Relaxed surfaces of CsTeNbO6 (P4122)

Miller indices refer to the conventional cell with roughly a = 7.3 Å, c = 10.3 Å. A slab's termination, or an adsorbate's site, needn't be the most stable one. Unless it was free, the lattice is the bulk crystal's, which may come from another functional.

A (211) slab (16 Cs, 16 Nb, 96 O and 16 Te atoms), relaxed in r2SCAN with the first 56 atoms held:
144
Lattice="12.6619 0 0 -4.2114 14.0032 0 0 0 28.8912" pbc="T T F"
O 2.954 13.304 12.408
O 7.899 1.835 12.475
O 7.114 4.522 12.508
O 5.005 6.286 12.529
O 5.063 11.639 12.548
O 5.844 8.974 12.561
Cs 2.095 1.59 12.736
Cs 0.014 8.599 12.68
O 9.766 3.903 12.887
O 7.606 10.888 13.007
Te 6.327 0.946 13.08
Nb -1.054 4.46 13.096
Nb 5.273 4.456 13.099
Nb 4.222 7.961 13.1
Te -3.174 11.445 13.107
Te 3.181 11.474 13.089
O 0.839 5.055 13.314
O -1.359 11.978 13.261
Cs 10.56 0.347 13.497
Cs 8.429 7.296 13.478
O 4.756 0.003 13.597
O 1.366 11.37 13.634
O 5.531 2.562 13.677
O 3.379 4.379 13.728
O 3.432 9.695 13.698
O 2.6 7.019 13.758
O -2.947 10.008 14.427
O -0.787 3.121 14.468
O -1.555 5.813 14.464
O -3.744 12.667 14.451
Te 2.109 5.424 14.675
Nb 0.003 12.413 14.654
O 7.124 0.744 14.791
O 3.751 12.116 14.788
O 5.773 5.06 14.925
O 5.011 7.705 14.917
O -1.271 8.212 15.527
O 0.78 1.194 15.648
O -0.538 10.747 15.593
O -1.323 13.434 15.626
O 1.619 3.883 15.679
O 0.838 6.547 15.666
Cs 8.451 3.508 15.799
Cs 6.32 10.502 15.854
O 1.329 12.815 16.005
O 3.381 5.797 16.126
Nb -0.003 2.869 16.219
Te -1.044 6.383 16.207
Te 5.262 6.354 16.225
Te -2.109 9.858 16.198
Nb -3.164 13.368 16.218
Nb 3.171 13.372 16.215
O 7.077 6.886 16.38
O 5.064 13.967 16.432
Cs 4.204 2.205 16.597
Cs 2.123 9.259 16.615
Cs 7.124 5.545 8.096
O 10.088 6.219 8.15
O 7.601 13.446 8.314
O 2.091 8.404 8.504
Te 2.436 1.495 8.642
O 4.905 3.747 8.615
O 2.875 10.995 8.677
O 4.509 1.047 8.849
O 0.505 2.411 8.886
O -1.457 9.415 8.868
Nb 0.274 8.573 8.996
O -1.144 4.296 9.344
O 9.247 11.257 9.324
O -2.365 13.92 9.433
Cs 4.364 13.516 9.481
O -0.262 6.916 9.626
Nb 8.405 13.008 9.782
Te 10.596 5.963 9.876
Nb 3.051 9.752 9.893
Te 5.086 2.555 9.987
Te 11.746 2.539 10.129
O 7.018 2.927 10.129
Nb 9.564 9.578 10.085
O 2.966 2.489 10.157
O 5.011 10.061 10.16
O 0.895 9.58 10.343
O 9.9 2.351 10.434
O 8.995 5.015 10.434
O 9.797 7.641 10.414
Cs 2.359 5.48 10.474
Cs 0.01 12.419 10.537
O 7.691 9.433 10.596
O 6.817 12.04 10.571
O 12.05 0.766 10.71
O 5.414 1.109 11.311
O 2.694 11.02 11.34
O 4.724 3.795 11.369
O 3.383 8.23 11.401
Nb 8.376 3.511 11.501
Te 6.31 10.477 11.511
O -1.378 5.782 11.645
O -0.257 3.205 11.727
O -2.526 10.094 11.777
O -3.385 12.701 11.763
O -0.818 4.572 16.808
O 9.806 6.294 16.765
O 8.985 8.927 16.8
O -2.9 11.463 16.819
O 7.598 13.216 16.821
O 11.163 1.858 17.014
O 3.535 11.872 17.435
O 5.375 4.921 17.545
O 4.647 7.631 17.552
O 6.799 0.586 17.737
Te 10.57 0.216 17.828
Nb 8.397 7.358 17.845
O -0.434 7.045 17.881
O -1.246 9.614 17.879
O 1.512 0.021 18.017
O 1.075 2.638 17.982
O 7.073 3.021 18.471
O 9.364 1.498 18.773
O 7.93 5.485 18.769
O 7.151 8.311 18.787
O 5.82 12.737 18.799
Te 6.284 4.7 19.203
O 11.835 0.549 19.319
Te 0.912 1.334 19.343
Te 7.579 1.282 19.345
O 9.7 7.528 19.282
Nb 5.054 8.146 19.343
Nb 3.948 11.671 19.254
Nb -1.204 8.183 19.435
O 5.15 10.119 19.443
Cs -0.144 12.329 19.362
Cs 8.37 11.09 19.629
Cs 10.671 4.291 19.818
O 2.472 10.898 19.762
O 5.694 6.367 19.963
O 3.422 13.479 19.959
Cs 2.216 5.29 20.061
O 5.064 3.78 20.152
O 3.526 7.992 20.15
O -1.295 9.726 20.413
O 2.084 0.509 20.473
O 0.497 2.676 20.541
O -0.3 7.085 20.538
O 7.46 2.031 20.964

A (103) slab (16 Cs, 16 Nb, 96 O and 16 Te atoms), relaxed in r2SCAN with the first 56 atoms held:
144
Lattice="7.3144 0 0 0 24.2554 0 0 0 28.8873" pbc="T T F"
O 0.375 5.294 12.545
O 3.161 5.314 12.507
O 5.53 6.812 12.527
O 4.127 17.507 12.505
O 6.904 17.543 12.518
O 1.785 19.071 12.465
Cs 1.85 10.999 12.714
Cs 5.464 23.166 12.696
O 1.756 3.072 12.896
O 5.558 15.12 12.933
Nb 1.825 1.096 13.095
Te 0 7.14 13.104
Nb 3.657 7.156 13.096
Te 5.507 13.223 13.095
Te 0 19.306 13.086
Nb 3.657 19.29 13.093
O 5.558 11.327 13.256
O 1.756 23.375 13.294
Cs 5.464 3.281 13.494
Cs 1.85 15.448 13.475
O 0.375 21.152 13.644
O 1.785 7.376 13.725
O 4.127 8.939 13.685
O 6.904 8.904 13.672
O 5.53 19.635 13.663
O 3.161 21.132 13.683
O 4.153 13.392 14.414
O 6.939 13.434 14.424
O 0.41 1.208 14.499
O 3.187 1.221 14.464
Nb 5.489 9.915 14.653
Te 1.807 22.042 14.653
O 0.41 18.621 14.807
O 3.187 18.608 14.843
O 4.153 6.438 14.892
O 6.939 6.395 14.883
O 5.53 0.195 15.643
O 4.127 10.89 15.622
O 6.904 10.925 15.634
O 1.785 12.453 15.582
O 3.161 22.953 15.623
O 0.375 22.933 15.662
Cs 1.85 4.382 15.831
Cs 5.464 16.549 15.813
O 1.756 20.71 16.012
O 5.558 8.503 16.05
Te 0 0.523 16.221
Nb 3.657 0.539 16.213
Te 5.507 6.606 16.212
Te 0 12.689 16.202
Nb 3.657 12.673 16.21
Nb 1.825 18.734 16.212
O 5.558 4.71 16.373
O 1.756 16.758 16.411
Cs 1.85 8.831 16.592
Cs 5.464 20.919 16.61
O 6.851 2.247 8.261
O 0.633 14.276 8.344
O 4.316 0.437 8.542
O 3.07 7.46 8.567
Te 1.697 10.746 8.653
O 3.975 19.679 8.737
O 0.698 9.045 8.913
O 3.099 12.439 8.904
Nb 5.331 23.146 8.949
O 6.16 21.233 8.98
O 1.834 1.276 9.399
Cs 1.81 17.394 9.443
O 5.582 13.384 9.52
Cs 5.441 5.601 9.556
O 6.835 23.992 9.593
O 0.47 11.749 9.746
Te 0.009 1.712 9.92
Nb 2.008 7.835 9.901
O 2.707 9.96 10.009
Te 0.102 13.726 9.996
O 5.706 17.962 10.046
Te 5.299 19.8 9.967
Nb 3.613 1.625 10.059
Nb 3.742 13.659 10.09
O 1.759 5.77 10.158
O 4.348 22.741 10.306
O 4.167 15.577 10.413
O 3.164 3.43 10.496
Cs 1.629 21.942 10.492
O 5.495 1.916 10.561
O 0.374 3.52 10.573
Cs 5.563 9.809 10.572
O 6.937 15.505 10.626
O 1.866 14.023 10.729
O 6.835 20.075 11.265
O 0.429 7.813 11.391
O 3.28 7.825 11.353
O 4.133 20.184 11.368
Te 1.785 4.464 11.511
Nb 5.517 16.499 11.471
O 3.243 0.863 11.685
O 0.465 1.003 11.653
O 4.111 12.934 11.794
O 6.953 13.047 11.805
O 0.357 14.569 16.693
O 1.802 0.813 16.815
O 6.919 2.305 16.769
O 5.51 13.058 16.758
O 4.198 2.261 16.936
O 3.095 14.451 17
O 7.065 6.801 17.375
O 0.155 18.818 17.353
O 4.234 6.848 17.601
O 3.021 19.057 17.729
Nb 5.58 3.294 17.821
Te 1.682 15.428 17.833
O 3.193 11.795 17.898
O 0.429 12.03 17.896
O 4.241 23.905 17.963
O 6.929 24.021 17.955
O 1.923 5.684 18.592
O 0.155 16.384 18.618
O 7.046 4.315 18.776
O 5.307 17.589 18.896
O 4.209 4.05 18.974
O 2.992 16.241 18.951
Te 0.143 6.161 19.109
Te 7.084 18.275 19.083
O 1.407 14.177 19.244
Te 5.485 0.062 19.342
O 5.803 1.904 19.251
Cs 5.804 9.882 19.324
Nb 3.811 5.865 19.372
Nb 2.008 12.31 19.362
Nb 3.395 18.141 19.376
Cs 5.505 14.294 19.64
Cs 1.817 1.934 19.76
O 5.715 6.304 19.849
O 6.565 19.866 19.77
O 0.683 7.697 19.895
O 1.443 18.314 19.948
O 0.977 11.189 20.316
O 4.078 0.008 20.53
O 3.405 12.434 20.521
O 6.71 23.553 20.452
Cs 1.639 21.574 20.593
O 3.814 19.015 20.804
O 3.235 6.221 20.948

A (103) slab (16 Cs, 16 Nb, 96 O and 16 Te atoms), relaxed in r2SCAN with the first 56 atoms held:
144
Lattice="7.3144 0 0 0 24.2554 0 0 0 28.8873" pbc="T T F"
O 0.375 5.294 12.545
O 3.161 5.314 12.507
O 5.53 6.812 12.527
O 4.127 17.507 12.505
O 6.904 17.543 12.518
O 1.785 19.071 12.465
Cs 1.85 10.999 12.714
Cs 5.464 23.166 12.696
O 1.756 3.072 12.896
O 5.558 15.12 12.933
Nb 1.825 1.096 13.095
Te 0 7.14 13.104
Nb 3.657 7.156 13.096
Te 5.507 13.223 13.095
Te 0 19.306 13.086
Nb 3.657 19.29 13.093
O 5.558 11.327 13.256
O 1.756 23.375 13.294
Cs 5.464 3.281 13.494
Cs 1.85 15.448 13.475
O 0.375 21.152 13.644
O 1.785 7.376 13.725
O 4.127 8.939 13.685
O 6.904 8.904 13.672
O 5.53 19.635 13.663
O 3.161 21.132 13.683
O 4.153 13.392 14.414
O 6.939 13.434 14.424
O 0.41 1.208 14.499
O 3.187 1.221 14.464
Nb 5.489 9.915 14.653
Te 1.807 22.042 14.653
O 0.41 18.621 14.807
O 3.187 18.608 14.843
O 4.153 6.438 14.892
O 6.939 6.395 14.883
O 5.53 0.195 15.643
O 4.127 10.89 15.622
O 6.904 10.925 15.634
O 1.785 12.453 15.582
O 3.161 22.953 15.623
O 0.375 22.933 15.662
Cs 1.85 4.382 15.831
Cs 5.464 16.549 15.813
O 1.756 20.71 16.012
O 5.558 8.503 16.05
Te 0 0.523 16.221
Nb 3.657 0.539 16.213
Te 5.507 6.606 16.212
Te 0 12.689 16.202
Nb 3.657 12.673 16.21
Nb 1.825 18.734 16.212
O 5.558 4.71 16.373
O 1.756 16.758 16.411
Cs 1.85 8.831 16.592
Cs 5.464 20.919 16.61
O 6.851 2.248 8.261
O 0.629 14.277 8.342
O 4.316 0.436 8.542
O 3.071 7.46 8.567
Te 1.699 10.747 8.652
O 3.976 19.68 8.737
O 0.699 9.045 8.913
O 3.096 12.437 8.905
Nb 5.332 23.145 8.948
O 6.161 21.232 8.979
O 1.834 1.276 9.398
Cs 1.81 17.395 9.443
O 5.579 13.384 9.52
Cs 5.441 5.599 9.557
O 6.835 23.993 9.592
O 0.468 11.75 9.741
Te 0.01 1.712 9.92
Nb 2.009 7.835 9.901
O 2.707 9.96 10.009
Te 0.101 13.726 9.994
O 5.705 17.962 10.046
Te 5.3 19.8 9.967
Nb 3.613 1.625 10.059
Nb 3.74 13.66 10.091
O 1.758 5.77 10.159
O 4.349 22.739 10.306
O 4.166 15.576 10.415
O 3.164 3.431 10.496
Cs 1.629 21.942 10.493
O 5.496 1.916 10.56
O 0.374 3.52 10.573
Cs 5.564 9.811 10.571
O 6.936 15.506 10.624
O 1.864 14.021 10.729
O 6.835 20.075 11.265
O 0.428 7.813 11.391
O 3.28 7.825 11.353
O 4.132 20.183 11.368
Te 1.785 4.464 11.511
Nb 5.517 16.499 11.472
O 3.244 0.862 11.684
O 0.465 1.003 11.653
O 4.111 12.934 11.794
O 6.951 13.046 11.802
O 5.507 13.068 16.739
O 0.358 14.575 16.671
O 1.803 0.815 16.814
O 6.918 2.307 16.765
O 4.197 2.263 16.931
O 3.094 14.448 17
O 7.062 6.806 17.382
O 0.151 18.819 17.353
O 4.231 6.847 17.598
O 3.016 19.056 17.733
Nb 5.577 3.29 17.818
Te 1.673 15.417 17.83
O 3.227 11.793 17.908
O 0.395 12.065 17.914
O 4.241 23.905 17.96
O 6.93 24.025 17.954
O 1.92 5.689 18.581
O 0.145 16.378 18.613
O 7.049 4.306 18.78
O 5.297 17.585 18.886
O 4.203 4.047 18.967
O 2.977 16.23 18.959
Te 0.139 6.149 19.111
Te 7.075 18.265 19.078
O 5.8 1.903 19.247
O 1.389 14.157 19.224
Te 5.481 0.06 19.344
Cs 5.833 9.847 19.285
Nb 3.804 5.859 19.37
Nb 2.045 12.279 19.351
Nb 3.385 18.13 19.375
Cs 5.486 14.289 19.624
Cs 1.811 1.923 19.771
O 5.707 6.297 19.841
O 6.552 19.852 19.774
O 0.68 7.669 19.928
O 1.432 18.312 19.945
O 1.113 10.991 20.19
O 6.708 23.549 20.448
O 4.072 0.012 20.528
O 3.334 12.544 20.594
Cs 1.637 21.574 20.58
O 3.808 18.996 20.807
O 3.227 6.194 20.95
